Relaxed structures from a DFT study of a vacancy of S in ZnS (F-43m)

They can include metastable forms and reference structures, such as a clean host or a free molecule. Learned potentials proposed many of the starting structures, and made any amorphous part.

A periodic cell (S127Zn128), relaxed in DD-r2SCAN (18.4% exact exchange):
255
Lattice="-10.7866 10.7866 10.7866 10.7866 -10.7866 10.7866 10.7866 10.7866 -10.7866" pbc="T T T"
Zn 10.781 8.088 -8.09
S 9.423 6.754 -6.736
S 12.132 9.437 -6.742
S 9.436 12.132 -6.743
Zn 5.391 5.394 -5.388
Zn 10.778 5.397 -5.396
Zn 8.062 8.111 -5.397
Zn 13.481 8.089 -5.396
Zn 10.783 10.784 -5.392
Zn 5.38 16.143 -5.375
S 6.718 12.148 -4.058
S 4.057 4.04 -4.03
S 9.435 4.047 -4.043
S 6.738 6.744 -4.039
S 12.13 6.743 -4.045
S 9.426 9.442 -4.043
Zn 5.317 13.5 -2.764
Zn 5.414 2.7 -2.669
Zn 10.786 2.696 -2.698
Zn 2.701 5.393 -2.693
Zn 8.086 5.392 -2.688
Zn 13.48 5.391 -2.702
Zn 5.384 8.101 -2.703
Zn 10.775 8.085 -2.698
Zn 8.068 10.796 -2.706
S 17.535 4.035 -1.355
S 12.125 9.445 -1.355
S 4.033 12.143 -1.36
S 9.426 12.133 -1.351
S 6.701 14.822 -1.385
S 4.032 17.516 -1.364
S 9.451 1.362 -1.325
S 14.822 1.353 -1.334
S 1.349 4.042 -1.347
S 6.778 4.036 -1.308
S 12.135 4.046 -1.349
S 4.051 6.741 -1.346
S 9.442 6.732 -1.334
S 6.739 9.438 -1.348
Zn 5.403 0.006 0.009
Zn 16.176 -0.005 0.004
Zn 2.697 2.692 0.002
Zn 13.446 2.678 0.013
Zn 18.877 2.685 0.005
Zn 0.002 5.392 0.001
Zn 5.402 5.391 0.006
Zn 10.767 5.356 0.013
Zn 2.698 8.099 -0.009
Zn 8.085 8.086 0.004
Zn 0.004 10.785 0
Zn 5.384 10.793 -0.011
Zn 10.775 10.788 0.005
Zn 2.689 13.488 -0.004
Zn 8.062 13.487 -0.021
Zn 0.004 16.173 -0.004
Zn 5.387 16.177 -0.009
Zn 2.693 18.87 -0.009
Zn 10.803 0.068 0.076
Zn 8.157 2.713 0.076
S 1.342 1.334 1.336
S -1.348 4.041 1.348
S 4.043 4.043 1.349
S 14.844 4.033 1.336
S 1.349 6.747 1.344
S 12.122 6.754 1.336
S 4.052 9.436 1.349
S 6.738 12.129 1.346
S 4.044 14.83 1.35
S 1.346 17.528 1.35
S 9.446 -1.336 1.36
S 14.819 -1.333 1.361
S 6.753 1.357 1.36
S 17.513 1.353 1.358
S 6.757 6.729 1.361
S -1.347 9.438 1.351
S 9.442 9.424 1.358
S 1.35 12.134 1.352
S -1.35 14.834 1.352
S 12.109 1.454 1.463
S 9.543 4.019 1.463
Zn 13.686 5.596 2.494
Zn 5.402 -2.688 2.695
Zn 10.791 -2.693 2.704
Zn 16.173 -2.687 2.7
Zn 2.695 -0.003 2.692
Zn 8.125 0.035 2.71
Zn 13.476 0.032 2.704
Zn 18.868 -0.003 2.698
Zn 0.003 2.688 2.693
Zn 5.397 2.701 2.704
Zn 16.167 2.678 2.734
Zn -2.691 5.391 2.7
Zn 2.696 5.396 2.695
Zn 8.121 5.386 2.704
Zn 0.002 8.089 2.699
Zn 5.402 8.084 2.7
Zn 10.767 8.077 2.734
Zn -2.691 10.792 2.697
Zn 2.701 10.783 2.698
Zn 8.086 10.778 2.698
Zn 0.001 13.485 2.698
Zn 5.391 13.479 2.696
Zn 2.698 16.182 2.697
Zn 11.014 2.925 3.075
S 4.049 -4.04 4.044
S 14.831 -4.046 4.047
S 6.755 -1.334 4.039
S 12.131 -1.341 4.049
S 4.041 1.347 4.043
S -4.045 4.046 4.045
S 1.344 4.047 4.043
S 6.748 4.042 4.049
S -1.348 6.743 4.049
S 4.043 6.741 4.047
S 1.349 9.437 4.048
S -1.347 12.137 4.049
S 9.435 12.133 4.043
S -4.046 14.833 4.048
S 1.35 14.833 4.049
S 6.74 14.829 4.044
S 17.488 -1.312 4.055
S 9.474 1.385 4.06
S 14.716 1.454 4.071
S 9.543 6.627 4.071
S -4.039 9.445 4.055
S 6.778 9.398 4.055
S 4.057 12.12 4.05
Zn 13.104 2.925 5.165
Zn 11.015 5.015 5.165
Zn 8.088 -2.697 5.389
Zn 13.476 -2.693 5.389
Zn 5.393 -0.001 5.389
Zn 10.772 0.001 5.408
Zn 16.104 0.068 5.377
Zn -2.695 2.696 5.394
Zn 2.695 2.699 5.392
Zn 8.09 2.682 5.408
Zn 0.003 5.397 5.402
Zn 5.396 5.387 5.389
Zn 8.157 8.015 5.377
Zn -2.696 8.085 5.405
Zn 2.697 8.088 5.398
Zn 13.446 8.077 5.412
Zn -5.398 10.788 5.405
Zn -0.001 10.784 5.397
Zn 5.414 10.759 5.39
Zn -2.7 13.483 5.397
Zn 2.7 13.475 5.39
Zn 8.087 13.48 5.394
Zn 5.392 16.178 5.391
S 14.716 4.019 6.636
S 12.109 6.627 6.636
S 6.74 -4.047 6.74
S 12.137 -4.049 6.743
S 9.431 -1.357 6.748
S 4.042 -1.349 6.74
S 14.82 -1.336 6.734
S 6.732 1.342 6.748
S 1.344 1.35 6.74
S 12.12 1.385 6.705
S -1.351 4.047 6.744
S 4.041 4.048 6.743
S 9.475 4.03 6.705
S -4.06 6.732 6.737
S 6.753 6.731 6.734
S 4.047 9.436 6.747
S 9.451 9.416 6.729
S 1.35 12.132 6.744
S 6.744 12.124 6.743
S 4.045 14.828 6.741
S 1.343 6.754 6.756
S -1.35 9.442 6.753
S -4.042 12.133 6.753
Zn 10.803 8.015 8.023
Zn 10.785 -8.093 8.093
Zn 8.095 -5.393 8.084
Zn 5.395 -2.695 8.085
Zn 10.791 -2.696 8.091
Zn 2.696 0.006 8.084
Zn 8.087 -0.002 8.092
Zn 13.469 0.035 8.055
Zn -0.004 2.696 8.093
Zn 5.393 2.701 8.091
Zn 10.772 2.682 8.089
Zn -2.706 5.392 8.093
Zn 2.695 5.398 8.094
Zn 8.125 5.38 8.055
Zn 13.476 5.386 8.058
Zn -5.398 8.086 8.095
Zn 0.003 8.111 8.118
Zn 5.403 8.081 8.084
Zn -8.091 10.778 8.093
Zn -2.688 10.796 8.111
Zn 2.695 10.783 8.099
Zn 8.099 10.766 8.081
Zn 5.388 13.472 8.089
S 4.044 -4.046 9.437
S 9.439 -4.047 9.439
S 6.738 -1.352 9.442
S 12.14 -1.334 9.424
S 4.042 1.35 9.439
S 9.431 1.342 9.447
S 1.345 4.046 9.439
S 12.131 4.042 9.432
S 6.755 4.051 9.424
S -1.354 6.744 9.441
S 4.044 6.749 9.441
S 9.446 6.731 9.426
S -4.046 9.438 9.441
S 6.741 9.436 9.439
S 12.125 9.398 9.402
S -6.74 12.129 9.441
S 9.436 12.124 9.435
S 1.338 9.475 9.478
Zn 5.417 -5.389 10.762
Zn 2.7 -2.672 10.762
Zn 8.095 -2.695 10.785
Zn 5.395 0.006 10.785
Zn 2.694 2.699 10.787
Zn 8.088 2.701 10.787
Zn -0.005 5.394 10.788
Zn 5.402 5.395 10.778
Zn -2.691 8.101 10.795
Zn 2.693 8.099 10.793
Zn 8.096 8.081 10.776
Zn 10.79 10.759 10.766
S 6.743 -4.046 12.136
S 4.044 -1.347 12.136
S 1.344 1.349 12.134
S 6.74 1.35 12.137
S -1.363 4.04 12.123
S 4.049 4.047 12.13
S -4.048 6.741 12.128
S 1.346 6.741 12.136
S 6.739 6.749 12.135
S -6.743 9.436 12.128
S 9.432 9.436 12.133
Zn 5.417 -2.672 13.48
Zn 2.693 0.006 13.486
Zn -0.009 2.7 13.48
Zn 5.392 2.699 13.485
Zn -2.701 5.393 13.479
Zn 2.698 5.393 13.481
Zn 8.086 5.398 13.484
S 4.057 -4.032 14.844
S 1.348 -1.348 14.831
S 4.045 1.349 14.836
S 1.35 4.042 14.83
S -1.35 6.738 14.829
Zn -0.001 0.002 16.181
Zn 2.7 2.7 16.189
Zn 0.001 5.392 16.178
S 4.035 -1.363 17.524
S 1.35 1.346 17.531
S -1.347 4.041 17.527

A periodic cell (S127Zn128, charge -1, net moment 1 μB), relaxed in DD-r2SCAN (18.4% exact exchange):
255
Lattice="-10.7866 10.7866 10.7866 10.7866 -10.7866 10.7866 10.7866 10.7866 -10.7866" pbc="T T T"
Zn 8.102 10.764 -8.092
S 12.119 9.408 -6.755
S 6.755 9.415 -6.744
S 9.437 12.127 -6.736
Zn 10.801 5.409 -5.369
Zn 16.158 5.395 -5.397
Zn 8.103 8.055 -5.406
Zn 13.478 8.085 -5.392
Zn 5.403 10.767 -5.402
Zn 10.787 10.765 -5.397
Zn 8.087 13.478 -5.389
S 4.054 4.049 -4.04
S 9.437 4.045 -4.024
S 14.821 4.042 -4.04
S 6.743 6.739 -4.03
S 12.145 6.753 -4.012
S 4.045 9.437 -4.043
S 9.434 9.429 -4.04
S 6.732 12.132 -4.042
Zn 5.382 2.693 -2.678
Zn 10.783 2.7 -2.684
Zn 2.699 5.398 -2.697
Zn 8.092 5.39 -2.684
Zn 13.493 5.398 -2.678
Zn 5.393 8.09 -2.692
Zn 10.79 8.101 -2.678
Zn 8.085 10.784 -2.697
Zn 5.371 13.482 -2.693
S 6.733 14.833 -1.353
S 4.029 1.337 -1.338
S 9.439 1.341 -1.332
S 6.733 4.047 -1.332
S 12.142 4.044 -1.332
S 9.436 6.75 -1.332
S 4.032 6.755 -1.337
S 1.332 9.469 -1.334
S 6.727 9.45 -1.337
S 4.014 12.15 -1.334
S 4.021 17.515 -1.345
Zn 2.682 2.691 0.005
Zn 8.079 2.687 0.009
Zn 13.494 2.688 0.006
Zn 18.88 2.691 -0.003
Zn 5.381 5.402 0.006
Zn 10.795 5.403 0.009
Zn 2.681 8.117 0.005
Zn 8.081 8.101 0.006
Zn 5.366 10.802 0.005
Zn -0.003 10.859 0.02
Zn 2.624 13.486 0.019
Zn 8.083 13.488 -0.003
Zn 5.369 16.167 0.002
Zn 2.585 18.766 0.022
S 1.336 1.338 1.349
S 6.719 1.326 1.342
S 17.539 1.338 1.348
S -1.349 4.045 1.349
S 4.032 4.045 1.349
S 9.437 4.045 1.349
S 14.843 4.045 1.349
S 1.336 6.753 1.348
S 12.156 6.764 1.343
S -1.349 9.464 1.349
S 9.437 9.451 1.349
S 6.73 12.147 1.348
S 4.019 14.832 1.349
S 1.187 17.368 1.284
S -1.349 20.199 1.349
S 12.156 1.326 1.355
S 6.719 6.764 1.355
S 3.985 9.498 1.365
S 1.187 12.296 1.413
Zn -0.393 13.876 2.649
Zn -2.305 15.787 2.648
Zn 2.681 -0.026 2.692
Zn 8.081 -0.011 2.691
Zn 13.522 -0.04 2.687
Zn -0.005 2.691 2.7
Zn 5.381 2.688 2.691
Zn 10.795 2.687 2.688
Zn 16.193 2.691 2.693
Zn -2.693 5.4 2.7
Zn 2.682 5.4 2.693
Zn 8.079 5.403 2.688
Zn 13.494 5.402 2.691
Zn -0.014 8.114 2.695
Zn 5.353 8.13 2.687
Zn 10.794 8.101 2.691
Zn 8.083 10.801 2.693
Zn 2.585 10.898 2.675
Zn 5.369 13.497 2.695
Zn 2.624 16.178 2.678
Zn -0.003 18.805 2.677
S 9.436 -4.048 4.047
S 6.727 -1.36 4.034
S 12.146 -1.363 4.035
S 4.032 1.335 4.034
S 9.436 1.341 4.029
S 14.846 1.337 4.035
S -4.043 4.047 4.047
S 1.344 4.044 4.047
S 6.733 4.044 4.029
S 12.142 4.047 4.029
S 9.439 6.75 4.029
S 4.029 6.754 4.035
S -4.031 9.469 4.031
S 1.333 9.462 4.043
S 6.729 9.454 4.035
S 4.021 12.149 4.043
S 4.014 17.514 4.031
S -1.348 6.75 4.05
S -1.357 12.173 4.05
S -4.009 14.824 4.05
S 1.31 14.839 4.051
S 6.733 14.831 4.05
S -1.342 17.491 4.05
Zn 10.792 -5.391 5.397
Zn 8.085 -2.693 5.394
Zn 13.502 -2.707 5.384
Zn 5.393 0 5.389
Zn 10.79 -0.01 5.376
Zn 2.699 2.693 5.394
Zn 8.092 2.7 5.381
Zn 13.493 2.693 5.375
Zn 0.001 5.399 5.397
Zn 5.382 5.398 5.375
Zn 10.782 5.39 5.381
Zn -2.699 8.112 5.39
Zn 2.685 8.11 5.384
Zn 8.085 8.101 5.375
Zn -5.389 10.792 5.394
Zn -0.015 10.822 5.38
Zn 5.373 10.797 5.384
Zn -2.713 13.468 5.418
Zn 2.661 13.498 5.381
Zn 8.083 13.481 5.397
Zn -5.36 16.166 5.381
S 9.437 -6.741 6.742
S 6.732 -4.042 6.739
S 12.137 -4.035 6.745
S 4.045 -1.347 6.74
S 9.434 -1.338 6.737
S 1.35 1.339 6.739
S 12.145 1.338 6.709
S 6.743 1.351 6.728
S -1.349 4.045 6.742
S 4.054 4.042 6.737
S 9.437 4.045 6.721
S 14.821 4.049 6.737
S 1.357 6.745 6.745
S 12.132 6.739 6.727
S -4.049 6.751 6.739
S 6.73 6.753 6.709
S -1.346 9.448 6.747
S 4.043 9.44 6.743
S 9.441 9.429 6.737
S 6.738 12.126 6.745
S -4.057 12.124 6.775
S 1.345 12.138 6.756
Zn 8.087 -5.387 8.087
Zn 5.403 -2.677 8.1
Zn 10.787 -2.675 8.094
Zn 2.715 0.011 8.099
Zn 8.103 0.035 8.103
Zn 13.478 0.005 8.089
Zn 0.005 2.695 8.086
Zn 5.427 2.711 8.103
Zn 10.802 2.681 8.066
Zn -2.703 5.396 8.087
Zn 2.717 5.395 8.094
Zn 8.073 5.409 8.066
Zn 13.448 5.38 8.103
Zn -5.414 8.08 8.099
Zn 0.003 8.094 8.09
Zn 5.397 8.085 8.089
Zn 10.772 8.055 8.103
Zn -8.101 10.767 8.099
Zn -2.701 10.777 8.108
Zn 2.696 10.787 8.094
Zn 8.087 10.765 8.094
Zn 5.389 13.48 8.09
S 6.744 -6.743 9.437
S 12.131 -6.74 9.437
S 4.059 -4.033 9.449
S 9.437 -4.037 9.433
S 1.359 -1.333 9.449
S 6.755 -1.325 9.441
S -1.35 1.352 9.437
S 4.067 1.363 9.441
S 9.445 1.386 9.433
S 1.355 4.044 9.433
S 12.097 4.038 9.433
S 6.778 4.053 9.433
S -1.348 6.739 9.437
S 9.43 6.704 9.434
S -4.058 9.423 9.449
S 1.361 9.427 9.449
S 12.12 9.415 9.441
S 4.056 12.122 9.449
S 9.438 12.127 9.433
S 4.074 6.727 9.452
S 6.756 9.408 9.452
Zn 5.407 -5.387 10.791
Zn 10.782 -5.387 10.784
Zn 2.736 -2.657 10.797
Zn 8.102 -2.673 10.789
Zn 0.005 0.014 10.791
Zn 5.503 0.111 10.809
Zn 2.719 2.71 10.789
Zn 8.481 3.09 10.835
Zn 10.393 5 10.836
Zn 0.005 5.39 10.784
Zn 5.464 5.392 10.806
Zn 8.091 8.018 10.806
Zn -2.704 8.076 10.791
Zn 2.722 8.075 10.792
Zn -5.434 10.747 10.797
Zn 0.008 10.776 10.793
Zn 5.408 10.76 10.792
Zn 10.772 10.764 10.789
S 6.753 -4.034 12.135
S 4.103 -1.289 12.119
S 1.358 1.361 12.135
S 6.901 1.509 12.07
S -1.349 4.045 12.135
S 4.07 4.045 12.135
S -4.056 6.73 12.135
S 1.358 6.73 12.135
S -6.802 9.379 12.119
S -1.349 9.426 12.135
S 6.901 6.582 12.2
S 4.103 9.379 12.151
Zn 5.408 -2.67 13.478
Zn 2.722 0.015 13.478
Zn 8.091 0.072 13.464
Zn 0.005 2.701 13.487
Zn 5.464 2.699 13.464
Zn -2.704 5.389 13.487
Zn 2.719 5.38 13.481
Zn 5.503 7.98 13.461
Zn -5.421 8.075 13.478
Zn 0.005 8.076 13.479
S 4.056 -4.031 14.821
S 1.361 -1.336 14.821
S -1.348 1.352 14.834
S 4.074 1.364 14.818
S 1.355 4.046 14.837
S 4.067 6.728 14.829
Zn 5.389 -5.389 16.18
Zn 2.696 -2.696 16.176
Zn 0.003 -0.003 16.18
Zn 2.717 2.695 16.176
S 4.043 -1.349 17.527
S 1.357 1.346 17.526
Zn 0.001 2.691 18.873

A periodic cell (S127Zn128, charge +2), relaxed in r2SCAN:
255
Lattice="-10.7804 10.7804 10.7804 10.7804 -10.7804 10.7804 10.7804 10.7804 -10.7804" pbc="T T T"
Zn 10.722 8.079 -8.079
S 9.408 6.738 -6.737
Zn 10.722 5.397 -5.396
Zn 8.06 8.095 -5.38
S 9.428 4.039 -4.038
S 14.795 4.023 -4.023
S 6.734 6.735 -4.04
S 12.108 6.71 -4.023
S 4.045 9.43 -4.045
S 9.435 9.431 -4.044
S 6.741 12.125 -4.046
S 4.044 14.821 -4.046
Zn 5.389 2.705 -2.704
Zn 10.775 2.69 -2.69
Zn 2.699 5.391 -2.693
Zn 8.071 5.387 -2.692
Zn 5.385 8.084 -2.693
Zn 8.08 10.783 -2.692
Zn 5.393 13.473 -2.708
Zn 16.174 2.65 -2.649
Zn 13.481 5.397 -2.637
Zn 10.735 8.089 -2.649
S 4.029 1.36 -1.36
S 4.055 12.115 -1.36
S 9.43 1.346 -1.345
S 14.809 1.335 -1.334
S 6.733 4.039 -1.345
S 12.124 4.039 -1.343
S 4.042 6.738 -1.347
S 9.419 6.724 -1.334
S 1.351 9.437 -1.345
S 6.741 9.429 -1.35
S 1.349 14.825 -1.344
Zn 5.393 0.045 -0.045
Zn 10.785 0.003 -0.003
Zn 16.17 -0.01 0.01
Zn 2.691 2.709 -0.002
Zn 8.088 2.7 -0.003
Zn 13.471 2.692 0.014
Zn 0.009 5.391 0.01
Zn 5.389 5.394 -0.001
Zn 10.777 5.387 0.014
Zn 2.695 8.081 -0.001
Zn 8.075 8.085 0.01
Zn 5.393 10.767 -0.002
Zn 2.691 13.43 -0.045
S 4.014 -1.328 1.329
S 20.209 -1.344 1.344
S 1.343 1.351 1.344
S 17.514 1.35 1.344
S 4.04 4.046 1.346
S 4.044 9.429 1.346
S 9.435 9.429 1.344
S 6.741 12.124 1.344
S 4.07 14.804 1.329
S 1.328 17.546 1.329
S 14.82 -1.35 1.351
S 9.429 -1.35 1.35
S 6.735 1.344 1.35
S 12.124 1.345 1.352
S 9.43 4.039 1.352
S 14.82 4.04 1.351
S 1.35 6.74 1.351
S 6.734 6.735 1.351
S 12.125 6.735 1.351
S -1.346 9.437 1.352
S 1.349 12.131 1.35
S -1.345 14.825 1.35
Zn 5.735 -2.35 2.35
Zn 2.349 15.825 2.35
Zn 10.805 -2.686 2.686
Zn 16.165 -2.696 2.697
Zn 8.13 0.045 2.692
Zn 13.479 0.001 2.697
Zn 18.851 0.003 2.692
Zn 2.701 0.058 2.702
Zn -0.003 2.709 2.692
Zn 5.399 2.72 2.686
Zn 10.789 2.705 2.696
Zn 16.169 2.694 2.7
Zn -2.694 5.391 2.7
Zn 2.696 5.395 2.697
Zn 8.086 5.394 2.696
Zn 13.476 5.391 2.7
Zn -0.002 8.081 2.696
Zn 5.388 8.08 2.697
Zn 10.778 8.084 2.7
Zn 2.685 10.755 2.686
Zn 8.087 10.767 2.692
Zn -0.046 13.43 2.692
Zn 5.383 13.418 2.702
S 9.457 -4.043 4.043
S 14.822 -4.043 4.043
S 1.327 -1.328 4.015
S 12.131 -1.345 4.045
S 17.514 -1.345 4.041
S 14.822 1.347 4.043
S -1.361 1.36 4.03
S 4.042 1.372 4.043
S 1.345 4.046 4.041
S 6.74 4.046 4.045
S 12.13 4.045 4.046
S -1.348 6.738 4.043
S 4.042 6.738 4.043
S 9.432 6.738 4.043
S -4.046 9.43 4.046
S 1.344 9.429 4.045
S 6.74 9.429 4.041
S 4.042 12.103 4.043
S -4.047 14.821 4.045
S 6.757 -1.328 4.071
S 9.445 1.36 4.056
S -1.361 12.115 4.056
S 1.327 14.804 4.071
Zn 10.805 -5.4 5.4
Zn 16.165 -5.389 5.389
Zn 8.143 -2.702 5.384
Zn 13.48 -2.696 5.389
Zn -0.046 0.045 5.394
Zn 10.794 0.003 5.394
Zn 16.166 0.001 5.39
Zn 5.383 0.058 5.384
Zn -2.705 2.705 5.39
Zn 2.685 2.72 5.4
Zn 8.087 2.709 5.394
Zn 13.476 2.694 5.386
Zn -0.002 5.394 5.39
Zn 5.388 5.395 5.389
Zn 10.778 5.391 5.386
Zn -2.694 8.084 5.386
Zn 2.696 8.08 5.389
Zn 8.086 8.081 5.39
Zn -0.003 10.767 5.394
Zn 5.399 10.755 5.4
Zn 2.701 13.418 5.384
Zn -2.71 13.473 5.394
Zn 5.735 -5.736 5.736
Zn 2.349 -2.35 5.736
S 9.429 -6.736 6.736
S 14.82 -6.735 6.735
S 12.131 -4.04 6.741
S 9.436 -1.344 6.742
S 1.349 1.345 6.736
S 6.741 1.351 6.742
S 12.131 1.35 6.742
S -1.346 4.039 6.734
S 4.044 4.046 6.741
S 9.435 4.047 6.742
S -4.041 6.735 6.735
S 1.35 6.735 6.735
S 6.734 6.74 6.735
S 12.125 6.74 6.735
S -1.351 9.429 6.742
S 4.04 9.429 6.741
S 9.43 9.437 6.734
S -4.047 12.125 6.742
S 1.343 12.124 6.742
S 6.735 12.131 6.736
S 6.757 -4.015 6.758
S 4.07 -1.328 6.758
Zn 10.785 -8.088 8.089
Zn 8.13 -5.394 8.131
Zn 5.383 -2.702 8.144
Zn 10.794 -2.692 8.088
Zn 2.691 0.045 8.131
Zn 8.089 0.005 8.09
Zn 13.475 -0.01 8.076
Zn -0.004 2.7 8.089
Zn 5.393 2.709 8.088
Zn 10.777 2.692 8.081
Zn -2.693 5.387 8.072
Zn 2.695 5.394 8.087
Zn 8.075 5.391 8.076
Zn 13.465 5.381 8.061
Zn -5.381 8.095 8.061
Zn 0.009 8.085 8.076
Zn 5.389 8.081 8.087
Zn 10.777 8.089 8.072
Zn -2.693 10.783 8.081
Zn 2.691 10.767 8.088
Zn 8.088 10.775 8.089
S 9.43 -9.431 9.431
S 6.735 -6.736 9.43
S 12.124 -6.734 9.431
S 9.445 -4.029 9.446
S 1.349 -1.35 9.43
S 6.741 -1.344 9.437
S -1.346 1.346 9.431
S 9.434 1.349 9.435
S 4.055 1.36 9.446
S -4.039 4.039 9.429
S 1.351 4.039 9.431
S 6.741 4.047 9.436
S -6.738 6.738 9.409
S -1.335 6.724 9.42
S 4.042 6.738 9.433
S 9.419 6.751 9.42
S -4.045 9.431 9.436
S 1.343 9.429 9.436
S 6.733 9.437 9.431
S 4.042 -4.043 9.458
Zn -5.397 5.397 10.723
Zn 10.735 5.386 10.736
Zn -8.08 8.079 10.723
Zn -2.65 8.089 10.736
Zn 10.775 -10.776 10.776
Zn 8.088 -8.088 10.786
Zn 5.399 -5.4 10.806
Zn 2.685 -2.686 10.806
Zn 8.087 -2.692 10.795
Zn -0.004 0.003 10.786
Zn 5.393 0.003 10.795
Zn 10.777 -0.005 10.778
Zn -2.691 2.69 10.776
Zn 2.695 2.705 10.79
Zn 8.08 2.692 10.778
Zn 0.013 5.387 10.778
Zn 5.385 5.391 10.779
Zn 2.699 8.084 10.779
Zn 8.071 8.089 10.778
S 9.43 -6.734 12.125
S 6.74 -4.04 12.132
S 4.044 -1.345 12.132
S 1.351 1.345 12.125
S 6.741 1.35 12.132
S -1.344 4.039 12.125
S 4.045 4.045 12.131
S -4.024 6.71 12.109
S 1.35 6.735 12.126
S 6.734 6.74 12.126
Zn 5.388 -2.696 13.481
Zn 2.695 0.001 13.48
Zn 8.075 -0.01 13.476
Zn 0.013 2.692 13.472
Zn 5.385 2.694 13.477
Zn -2.638 5.397 13.482
Zn 2.699 5.391 13.477
Zn 8.06 5.381 13.466
S 6.734 -6.735 14.821
S 4.042 -4.043 14.824
S 1.35 -1.35 14.821
S -1.335 1.335 14.81
S 4.042 1.347 14.824
S -4.024 4.023 14.796
S 1.35 4.04 14.821
Zn 5.388 -5.389 16.166
Zn 2.696 -2.696 16.166
Zn 0.009 -0.01 16.171
Zn 5.389 0.001 16.167
Zn -2.651 2.65 16.175
Zn 2.699 2.694 16.17
S 4.04 -1.345 17.515
S 1.343 1.35 17.515
Zn 2.691 0.003 18.852
S 1.343 -1.344 20.21
